Relaxed structures from a DFT study of these cases:
- the H-O pair (interstitial H and interstitial O) in CuAl2 (I4/mcm); θ phase structure, 96-site supercell
- interstitial H in CuAl2 (I4/mcm); θ phase structure, 96-site supercell
- interstitial O in CuAl2 (I4/mcm); θ phase structure, 96-site supercell

They can include metastable forms, forms that only their symmetry keeps from distorting, and reference structures, such as a clean host or a free molecule. Many lattices were held, and may come from another functional. Learned potentials proposed many of the starting structures, and made any amorphous part.

A supercell with interstitial H and interstitial O (64 Al, 32 Cu, 1 H and 1 O atoms), relaxed in r2SCAN:
98
Lattice="0 -11.9845 0 11.9845 0 0 -5.9923 -5.9923 9.5887" pbc="T T T"
Al 3.922 -11.059 0.008
Al 9.947 -11.04 0.014
Al 6.951 -9.923 0.004
Al 5.058 -8.03 0.004
Al 11.065 -8.046 0.019
Al 3.94 -5.034 0.014
Al 9.99 -4.991 0.009
Al 0.958 -3.954 0.009
Al 6.934 -3.916 0.019
Al 11.026 -2.039 0.009
Al 2.028 -0.968 0.005
Al 8.124 -6.857 0.245
Cu -0.002 -11.983 1.2
Cu 5.985 -11.978 1.174
Cu 3.003 -8.996 1.174
Cu 8.998 -8.999 1.227
Cu 0.011 -6.005 1.194
Cu 5.982 -5.983 1.227
Cu 2.998 -2.998 1.2
Cu 8.976 -2.985 1.194
Al 9.904 -12.911 2.325
Al 2.07 -5.077 2.325
Al 3.946 -12.944 2.379
Al 2.036 -11.035 2.379
Al 8.007 -11.024 2.391
Al -0.947 -9.961 2.419
Al 5.029 -9.952 2.363
Al 0.95 -8.058 2.375
Al 6.922 -8.059 2.416
Al 3.956 -6.974 2.391
Al 9.949 -6.966 2.415
Al 8.015 -5.032 2.415
Al -0.963 -3.959 2.366
Al 5.02 -3.943 2.419
Al 0.94 -2.056 2.369
Al 6.922 -2.046 2.375
Cu 0 -12.028 3.603
Cu 5.985 -11.989 3.574
Cu 2.992 -8.995 3.574
Cu 8.979 -9.015 3.606
Cu -0.025 -6.019 3.577
Cu 5.966 -6.002 3.606
Cu 2.953 -2.996 3.603
Cu 8.962 -3.021 3.577
Al 2.12 -12.861 4.747
Al -2.154 -5.151 4.727
Al 5.02 -14.016 4.78
Al -1.244 -13.832 4.751
Al 8.003 -12.934 4.776
Al -2.044 -11.03 4.812
Al 3.99 -10.99 4.771
Al 0.964 -9.961 4.78
Al 6.931 -9.94 4.785
Al -0.96 -8.097 4.787
Al 5.041 -8.05 4.785
Al 2.046 -6.978 4.776
Al 7.964 -7.016 4.8
Al 3.951 -5.04 4.812
Al 1.149 -4.24 4.751
Al 6.884 -3.956 4.787
O -0.112 -15.092 5.632
H 0.592 -14.389 5.917
Cu -3.103 -15.001 5.974
Cu 2.998 -14.969 6.02
Cu 0.012 -11.982 6.02
Cu 6.004 -11.971 5.978
Cu -3.011 -9.004 6
Cu 3.01 -8.977 5.978
Cu -0.02 -6.099 5.974
Cu 5.976 -6.007 6
Al -1.11 -16.091 7.085
Al 5.047 -15.943 7.203
Al 6.924 -14.026 7.197
Al -2.098 -12.877 7.221
Al 4.059 -12.915 7.193
Al -3.976 -11.006 7.193
Al 2.066 -10.922 7.193
Al -0.962 -9.934 7.203
Al 5.049 -9.932 7.189
Al 0.954 -8.057 7.197
Al 6.936 -8.044 7.21
Al -2.061 -6.971 7.181
Al 3.975 -6.972 7.193
Al -3.974 -5.057 7.181
Al 2.104 -5.094 7.221
Al 1.504 -13.476 7.408
Cu -2.954 -14.984 8.36
Cu 3.043 -14.994 8.437
Cu 6.006 -11.977 8.392
Cu -0.013 -11.937 8.437
Cu -3 -8.988 8.394
Cu 3.003 -8.975 8.392
Cu 5.992 -5.996 8.394
Cu -0.003 -5.95 8.36
Al -5.025 -15.939 9.577
Al -3.943 -12.956 9.576
Al -0.959 -8.021 9.577
Al 2.025 -6.939 9.576

A supercell with interstitial H and interstitial O (64 Al, 32 Cu, 1 H and 1 O atoms), relaxed in r2SCAN:
98
Lattice="0 -11.9845 0 11.9845 0 0 -5.9923 -5.9923 9.5887" pbc="T T T"
Al 3.946 -11.037 0.044
Al 9.941 -11.032 0.006
Al 0.956 -9.939 0.002
Al 11.026 -8.034 0.001
Al 2.04 -6.949 0.025
Al 8.041 -6.942 0.044
Al 3.953 -5.036 0.025
Al 0.968 -3.964 0.01
Al 6.943 -3.952 0.002
Al 11.046 -2.058 0.015
Al 5.037 -2.037 0.001
Al 8.036 -0.953 0.006
Al 6.921 -9.917 0.08
Al 5.021 -8.017 0.062
Cu 0 -11.983 1.179
Cu 5.996 -11.993 1.203
Cu 2.984 -8.987 1.223
Cu 8.997 -8.992 1.203
Cu 0.001 -6 1.201
Cu 5.991 -5.98 1.223
Cu 3.004 -2.997 1.201
Cu 8.987 -2.996 1.179
Al 3.947 -12.94 2.401
Al 9.942 -12.938 2.364
Al 2.046 -11.031 2.399
Al 8.041 -11.037 2.388
Al -0.964 -9.953 2.388
Al 5.031 -9.95 2.411
Al 0.929 -8.061 2.375
Al 6.954 -8.027 2.411
Al 3.945 -6.941 2.406
Al 9.944 -6.943 2.401
Al 2.049 -5.045 2.389
Al 8.035 -5.042 2.399
Al -0.959 -3.956 2.376
Al 5.065 -3.925 2.375
Al 0.96 -2.037 2.376
Al 6.957 -2.033 2.388
Cu -0.007 -11.97 3.57
Cu 5.998 -11.993 3.594
Cu 2.997 -8.967 3.614
Cu 8.997 -8.994 3.594
Cu 0.028 -6.001 3.592
Cu 5.97 -5.993 3.614
Cu 3.005 -3.024 3.592
Cu 8.974 -2.99 3.57
Al -1.002 -13.979 4.739
Al 2.032 -12.921 4.736
Al -2.059 -5.029 4.736
Al 0.871 -3.867 4.708
Al 5.047 -14.013 4.798
Al 8.042 -12.932 4.779
Al 3.956 -11.056 4.782
Al -2.049 -11.038 4.779
Al 0.942 -9.959 4.797
Al 7.001 -9.997 4.788
Al 5.124 -8.12 4.755
Al -0.968 -8.043 4.798
Al 8.06 -6.953 4.782
Al 6.963 -3.938 4.797
Al 1.902 -7.091 4.86
Al 4.095 -4.898 4.86
Cu -2.989 -14.957 5.983
Cu 2.997 -14.914 5.983
Cu -0.023 -11.991 5.983
Cu 6 -11.982 5.995
Cu 2.996 -9.068 5.993
Cu -2.999 -8.997 5.995
Cu -0.066 -5.993 5.983
O 3 -5.996 5.992
Cu 6.072 -5.992 5.993
Al 4.097 -7.093 7.12
Al 1.907 -4.903 7.12
Al -1.172 -16.134 7.189
Al 5.125 -15.844 7.23
H 0.019 -14.999 7.202
Al 6.998 -13.975 7.195
Al 1.153 -13.809 7.189
Al -2.062 -12.919 7.207
Al 3.968 -12.913 7.205
Al -3.946 -11.035 7.206
Al 2.033 -11.036 7.206
Al -1.006 -9.994 7.195
Al 5.048 -9.953 7.191
Al 0.863 -8.122 7.23
Al 6.957 -8.044 7.191
Al -2.068 -6.964 7.205
Al -3.944 -5.029 7.206
Cu -2.985 -14.967 8.409
Cu 2.993 -15.014 8.388
Cu -0.014 -11.995 8.409
Cu 5.994 -11.977 8.398
Cu -3.004 -8.99 8.398
Cu 2.99 -8.963 8.376
Cu 0.033 -5.989 8.388
Cu 5.967 -5.986 8.376
Al 3.945 -11.033 9.584
Al -3.948 -6.941 9.584

A supercell with interstitial H and interstitial O (64 Al, 32 Cu, 1 H and 1 O atoms), relaxed in r2SCAN:
98
Lattice="0 -11.9845 0 11.9845 0 0 -5.9923 -5.9923 9.5887" pbc="T T T"
Al 3.943 -11.037 0.017
Al 9.948 -11.027 0.008
Al 6.944 -9.94 0.005
Al 5.04 -8.036 0.005
Al 2.037 -6.95 0.008
Al 8.041 -6.94 0.017
Al 3.954 -5.033 0.008
Al 8.031 -0.959 0.008
Cu -0.01 -11.992 1.207
Cu 5.989 -11.985 1.191
Cu 2.996 -8.991 1.191
Cu 8.989 -8.985 1.191
Cu 0.01 -5.985 1.207
Cu 5.995 -5.992 1.191
Cu 2.989 -3.006 1.207
Cu 8.996 -2.986 1.207
Al 3.959 -12.936 2.393
Al 9.903 -12.899 2.396
Al 2.045 -11.021 2.393
Al 8.02 -11.016 2.393
Al -0.951 -9.939 2.404
Al 5.04 -9.94 2.378
Al 0.951 -8.038 2.404
Al 6.944 -8.036 2.378
Al 3.965 -6.961 2.393
Al 9.94 -6.956 2.393
Al 2.081 -5.078 2.396
Al 8.025 -5.041 2.393
Al -1.09 -4.086 2.351
Al 5.042 -3.947 2.404
Al 6.943 -2.045 2.404
Al 1.09 -1.906 2.351
H 0 -2.996 3.056
Cu -0.003 -12.005 3.613
Cu 5.995 -11.976 3.586
Cu 3.005 -8.986 3.586
Cu 8.98 -8.991 3.586
Cu 0.003 -5.972 3.613
Cu 5.99 -6.001 3.586
Cu 2.976 -2.999 3.613
Cu 9.008 -2.993 3.613
Al 5.06 -14.015 4.776
Al 8.012 -12.927 4.798
Al 2.132 -12.849 4.759
Al -2.054 -11.008 4.798
Al 3.996 -10.985 4.788
Al 0.965 -9.921 4.776
Al 6.94 -9.937 4.78
Al -0.965 -8.056 4.776
Al 5.044 -8.04 4.78
Al 2.054 -6.969 4.798
Al 7.988 -6.992 4.788
Al -2.132 -5.128 4.759
Al 3.973 -5.05 4.798
Al 6.925 -3.962 4.776
Al -1.146 -13.834 4.914
Al 1.146 -4.142 4.914
Cu -3.086 -14.982 6.001
O 0 -14.981 5.954
Cu 3.086 -14.979 6.001
Cu 5.991 -11.973 5.99
Cu 0.001 -11.895 6.001
Cu -3.008 -8.987 5.99
Cu 3.008 -8.99 5.99
Cu -0.001 -6.082 6.001
Cu 5.994 -6.004 5.99
Al -1.092 -16.073 7.112
Al 1.092 -13.888 7.112
Al 5.064 -15.947 7.209
Al 6.92 -14.015 7.209
Al 3.965 -12.931 7.189
Al -4.002 -10.979 7.19
Al 2.05 -11.015 7.189
Al -0.966 -9.917 7.209
Al 5.043 -9.938 7.202
Al 0.966 -8.06 7.209
Al 6.941 -8.039 7.202
Al -2.049 -6.961 7.189
Al 4.002 -6.998 7.19
Al -3.965 -5.046 7.189
Al -2.139 -12.841 7.254
Al 2.139 -5.135 7.254
Cu -2.972 -14.975 8.382
Cu 2.972 -14.987 8.382
Cu -0.006 -12.009 8.382
Cu 5.988 -11.985 8.395
Cu -2.996 -8.984 8.395
Cu 2.996 -8.993 8.395
Cu 0.006 -5.968 8.382
Cu 5.997 -5.992 8.395
Al 3.939 -11.042 9.549
Al -3.939 -6.935 9.549
Al -5.042 -15.929 9.588
Al 5.042 -14.032 9.588
Al -5.034 -9.946 9.582
Al 0.949 -9.938 9.588
Al -0.949 -8.039 9.588
Al 5.034 -8.031 9.582
